Relaxed crystal structures

Sr2CoGeO6 (I4/mmm), relaxed in r2SCAN+U:
{"group": "I4/mmm", "cell": {"a": 5.512, "c": 7.509}, "sites": [["Sr", "4d", 0, 0.5, 0.25], ["Co", "2a", 0, 0, 0], ["Ge", "2b", 0, 0, 0.5], ["O", "4e", 0, 0, 0.2383], ["O", "8h", 0.2617, 0.2617, 0]]}

BiCoGeO5 (Pbam), relaxed in r2SCAN+U:
{"group": "Pbam", "cell": {"a": 7.432, "b": 8.339, "c": 5.772}, "sites": [["Bi", "4g", 0.1551, 0.1714, 0], ["Co", "4f", 0, 0.5, 0.2549], ["Ge", "4h", 0.3808, 0.3558, 0.5], ["O", "4e", 0, 0, 0.2974], ["O", "4g", 0.1537, 0.446, 0], ["O", "4h", 0.153, 0.423, 0.5], ["O", "8i", 0.3872, 0.2091, 0.2598]]}

CsCoGeO4 (Pna21), relaxed in r2SCAN+U:
{"group": "Pna2_1", "cell": {"a": 9.581, "b": 9.494, "c": 5.535}, "sites": [["Cs", "4a", -0.006, 0.2959, 0.75], ["Co", "4a", 0.1762, 0.092, 0.234], ["Ge", "4a", 0.3079, 0.4184, 0.2406], ["O", "4a", 0.9874, 0.1106, 0.2627], ["O", "4a", 0.2332, 0.2663, 0.1186], ["O", "4a", 0.2348, 0.0589, 0.5488], ["O", "4a", 0.2582, 0.9605, 0.0286]]}

Li4Co5Ge3O16 (P2), relaxed in r2SCAN+U:
{"group": "P2", "cell": {"a": 5.656, "b": 5.673, "c": 8.068, "beta": 90.03}, "sites": [["Li", "2e", 0.252, 0.25, 0.3734], ["Li", "2e", 0.2445, 0.76, 0.1267], ["Co", "1a", 0, 0.2533, 0], ["Co", "1b", 0, 0.7544, 0.5], ["Co", "2e", 0.7508, 0.0058, 0.2493], ["Co", "1c", 0.5, 0.2563, 0], ["Ge", "1d", 0.5, 0.7606, 0.5], ["Ge", "2e", 0.7518, 0.5036, 0.2503], ["O", "2e", 0.9761, 0.2552, 0.2365], ["O", "2e", 0.0283, 0.7508, 0.7366], ["O", "2e", 0.7477, 0.9773, 0.4868], ["O", "2e", 0.2442, 0.035, 0.9855], ["O", "2e", 0.5283, 0.2588, 0.2364], ["O", "2e", 0.477, 0.7532, 0.7379], ["O", "2e", 0.7466, 0.5283, 0.4872], ["O", "2e", 0.2445, 0.4805, 0.986]]}

Ag2CoGeO4 (Pc), relaxed in r2SCAN+U:
{"group": "Pn", "cell": {"a": 7.11, "b": 5.569, "c": 5.583, "beta": 90.83}, "sites": [["Ag", "2a", 0.5, 0.7958, 0.99], ["Ag", "2a", 0.7263, 0.3117, 1.0038], ["Co", "2a", 0.2391, 0.3164, -0.0101], ["Ge", "2a", -0.012, 0.8214, -0.0062], ["O", "2a", 0.9528, 0.7996, 0.3038], ["O", "2a", 0.2919, 0.295, 0.3377], ["O", "2a", 0.515, 0.8756, 0.4116], ["O", "2a", 0.6929, 0.3402, 0.4201]]}

Ba8Co5Ge7O28 (P1), relaxed in r2SCAN+U:
{"group": "P1", "cell": {"a": 8.368, "b": 8.385, "c": 11.144, "alpha": 89.93, "beta": 90.04, "gamma": 89.88}, "sites": [["Ba", "1a", 0.335, 0.165, 0.2535], ["Ba", "1a", 0.6625, 0.8289, 0.253], ["Ba", "1a", 0.1616, 0.6617, 0.2448], ["Ba", "1a", 0.8379, 0.3306, 0.2427], ["Ba", "1a", 0.3316, 0.1626, 0.7536], ["Ba", "1a", 0.6637, 0.8317, 0.7486], ["Ba", "1a", 0.1689, 0.6533, 0.7457], ["Ba", "1a", 0.8361, 0.3325, 0.7467], ["Co", "1a", -0.0001, 0.0011, -0.013], ["Co", "1a", 0.499, 0.4983, -0.0052], ["Co", "1a", -0.0015, -0.0054, 0.4988], ["Co", "1a", 0.5004, 0.4969, 0.4989], ["Co", "1a", 0.1557, 0.3622, 0.9878], ["Ge", "1a", 0.861, 0.6354, 0.979], ["Ge", "1a", 0.3568, 0.8571, 0.0156], ["Ge", "1a", 0.6405, 0.1355, 0.0151], ["Ge", "1a", 0.1401, 0.3539, 0.4786], ["Ge", "1a", 0.8586, 0.6364, 0.4784], ["Ge", "1a", 0.3572, 0.8561, 0.5183], ["Ge", "1a", 0.6405, 0.1383, 0.5182], ["O", "1a", 0.4981, -0.0028, 0.0771], ["O", "1a", 0.9951, 0.4985, 0.9151], ["O", "1a", 0.4952, 0.0007, 0.5768], ["O", "1a", -0.001, 0.4949, 0.4188], ["O", "1a", 0.1353, 0.3604, 0.1451], ["O", "1a", 0.8605, 0.6368, 0.134], ["O", "1a", 0.3595, 0.8601, 0.8614], ["O", "1a", 0.6387, 0.1309, 0.8608], ["O", "1a", 0.1367, 0.3558, 0.6333], ["O", "1a", 0.8615, 0.6344, 0.6331], ["O", "1a", 0.3595, 0.858, 0.3633], ["O", "1a", 0.6399, 0.1348, 0.3632], ["O", "1a", 0.0724, 0.1701, 0.9081], ["O", "1a", 0.9219, 0.8196, 0.9102], ["O", "1a", 0.1765, 0.9229, 0.0845], ["O", "1a", 0.8205, 0.0698, 0.0849], ["O", "1a", 0.4127, 0.6815, 0.0907], ["O", "1a", 0.5851, 0.3123, 0.0882], ["O", "1a", 0.3254, 0.4172, 0.8972], ["O", "1a", 0.6803, 0.5895, 0.9058], ["O", "1a", 0.0801, 0.1782, 0.4053], ["O", "1a", 0.919, 0.8114, 0.4038], ["O", "1a", 0.1811, 0.9125, 0.593], ["O", "1a", 0.8144, 0.0736, 0.5931], ["O", "1a", 0.4241, 0.6826, 0.5923], ["O", "1a", 0.5814, 0.3138, 0.5925], ["O", "1a", 0.3159, 0.4165, 0.4061], ["O", "1a", 0.6835, 0.5757, 0.4036]]}

CoGeTeO6 (P42nm), relaxed in r2SCAN+U:
{"group": "P4_2nm", "cell": {"a": 4.56, "c": 8.993}, "sites": [["Co", "2a", 0, 0, 0], ["Ge", "2a", 0, 0, 0.3308], ["Te", "2a", 0, 0, 0.6673], ["O", "4c", 0.3141, 0.3141, 0.9969], ["O", "4c", 0.2962, 0.2962, 0.3236], ["O", "4c", 0.3006, 0.3006, 0.6767]]}

CoGeTeO6 (P42nm), relaxed in r2SCAN:
{"group": "P4_2nm", "cell": {"a": 4.551, "c": 8.998}, "sites": [["Co", "2a", 0, 0, 0], ["Ge", "2a", 0, 0, 0.3309], ["Te", "2a", 0, 0, 0.6673], ["O", "4c", 0.3126, 0.3126, 0.9966], ["O", "4c", 0.2968, 0.2968, 0.3251], ["O", "4c", 0.302, 0.302, 0.6759]]}

CoGeTeO6 (P-421m), relaxed in r2SCAN+U:
{"group": "P-42_1m", "cell": {"a": 4.553, "c": 9.124}, "sites": [["Te", "2c", 0, 0.5, 0.2501], ["Co", "2c", 0, 0.5, 0.5853], ["Ge", "2c", 0, 0.5, 0.9167], ["O", "4e", 0.3035, 0.8035, 0.2289], ["O", "4e", 0.3056, 0.8056, 0.5991], ["O", "4e", 0.3075, 0.8075, 0.9239]]}

CoGeTeO6 (P312), relaxed in r2SCAN:
{"group": "P312", "cell": {"a": 4.984, "c": 4.479}, "sites": [["Co", "1a", 0, 0, 0], ["Ge", "1d", "1/3", "2/3", 0.5], ["Te", "1f", "2/3", "1/3", 0.5], ["O", "6l", 0.3537, 0.995, 0.2681]]}

BaCoGeO4 (P63), relaxed in r2SCAN+U:
{"group": "P6_3", "cell": {"a": 9.345, "c": 8.763}, "sites": [["Ba", "2a", 0, 0, 0.25], ["Ba", "2b", "1/3", "2/3", 0.2128], ["Ba", "2b", "2/3", "1/3", 0.2086], ["Co", "6c", 0.689, 0.6729, 0.5283], ["Ge", "6c", 0.6566, 0.9841, 0.4256], ["O", "6c", 0.7684, 0.9111, 0.5283], ["O", "6c", 0.45, 0.8998, 0.484], ["O", "6c", 0.7648, 0.2012, 0.4294], ["O", "6c", 0.741, 0.6487, 0.7403]]}

CoGeTeO6 (Cm), relaxed in r2SCAN+U:
{"group": "Cm", "cell": {"a": 12.96, "b": 12.874, "c": 9.003, "beta": 90}, "sites": [["Co", "2a", -0.0077, 0, -0.0028], ["Co", "2a", 0.5, 0, 0], ["Co", "4b", 0.2459, 0.2524, 0.0031], ["Co", "2a", 0.2442, 0, 0.501], ["Co", "2a", 0.7486, 0, 0.5014], ["Co", "4b", -0.004, 0.245, 0.5018], ["Ge", "2a", -0.0143, 0, 0.6666], ["Ge", "2a", -0.0067, 0, 0.3433], ["Ge", "2a", 0.4983, 0, 0.3327], ["Ge", "4b", 0.2459, 0.2504, 0.3313], ["Ge", "2a", 0.7507, 0, 0.8305], ["Ge", "4b", -0.0042, 0.2415, 0.8317], ["Te", "2a", 0.242, 0, 0.8292], ["Te", "2a", 0.502, 0, 0.6689], ["Te", "4b", 0.246, 0.2547, 0.6649], ["Te", "2a", 0.246, 0, 0.178], ["Te", "2a", 0.7457, 0, 0.1684], ["Te", "4b", -0.0041, 0.2484, 0.1689], ["O", "2a", 0.1461, 0, 0.6753], ["O", "2a", 0.8431, 0, 0.6792], ["O", "2a", 0.1514, 0, 1.0028], ["O", "2a", 0.8385, 0, 0.9993], ["O", "2a", 0.1444, 0, 0.3278], ["O", "2a", 0.8461, 0, 0.3234], ["O", "2a", 0.6546, 0, 0.9968], ["O", "2a", 0.3387, 0, 0.9996], ["O", "2a", 0.6444, 0, 0.3247], ["O", "2a", 0.3489, 0, 0.3282], ["O", "2a", 0.6486, 0, 0.6785], ["O", "2a", 0.3463, 0, 0.6755], ["O", "4b", 0.4029, 0.2502, 0.9988], ["O", "4b", 0.0888, 0.2489, 0.9988], ["O", "4b", 0.3933, 0.2491, 0.3246], ["O", "4b", 0.0984, 0.2501, 0.3246], ["O", "4b", 0.3943, 0.2483, 0.6777], ["O", "4b", 0.0975, 0.2513, 0.6777], ["O", "4b", 0.2465, 0.158, 0.4988], ["O", "4b", 0.2465, 0.1501, 0.8281], ["O", "4b", 0.2463, 0.1494, 0.1772], ["O", "4b", 0.7453, 0.1555, 0.4948], ["O", "4b", 0.7456, 0.1489, 0.8266], ["O", "4b", 0.7454, 0.1506, 0.1781], ["O", "4b", -0.0032, 0.4065, 0.4991], ["O", "4b", -0.006, 0.0917, 0.5021], ["O", "4b", -0.0054, 0.3974, 0.8236], ["O", "4b", -0.0028, 0.0998, 0.8203], ["O", "4b", -0.0047, 0.4005, 0.1778], ["O", "4b", -0.0036, 0.0985, 0.1797]]}

CoGeTeO6 (Cmm2), relaxed in r2SCAN+U:
{"group": "Cmm2", "cell": {"a": 12.904, "b": 12.906, "c": 9.002}, "sites": [["Co", "2a", 0, 0, 0], ["Co", "2b", 0, 0.5, 0.0026], ["Co", "4c", 0.25, 0.25, 0.0058], ["Co", "4d", 0.2507, 0, 0.506], ["Co", "4e", 0, 0.2491, 0.5097], ["Ge", "2a", 0, 0, 0.6859], ["Ge", "2b", 0, 0.5, 0.3403], ["Ge", "4c", 0.25, 0.25, 0.3376], ["Ge", "4d", 0.2441, 0, 0.8344], ["Ge", "4e", 0, 0.2445, 0.8304], ["Te", "2a", 0, 0, 0.3461], ["Te", "2b", 0, 0.5, 0.6759], ["Te", "4c", 0.25, 0.25, 0.6734], ["Te", "4d", 0.2543, 0, 0.1715], ["Te", "4e", 0, 0.2548, 0.1683], ["O", "4d", 0.0939, 0, 0.5081], ["O", "4d", 0.0991, 0, 0.1814], ["O", "4d", 0.1022, 0, 0.8298], ["O", "4d", 0.3964, 0, 0.8293], ["O", "4d", 0.4025, 0, 0.183], ["O", "4d", 0.4072, 0, 0.503], ["O", "4e", 0, 0.1478, 0.6826], ["O", "4e", 0, 0.1503, 0.3301], ["O", "4e", 0, 0.1575, 0.0049], ["O", "4e", 0, 0.3437, 0.9987], ["O", "4e", 0, 0.3499, 0.6827], ["O", "4e", 0, 0.3515, 0.3304], ["O", "8f", 0.1486, 0.2498, 0.83], ["O", "8f", 0.1499, 0.2503, 0.1831], ["O", "8f", 0.1571, 0.2501, 0.5018], ["O", "8f", 0.2489, 0.1013, 0.3279], ["O", "8f", 0.2489, 0.3999, 0.681], ["O", "8f", 0.2497, 0.4069, 0.0043]]}
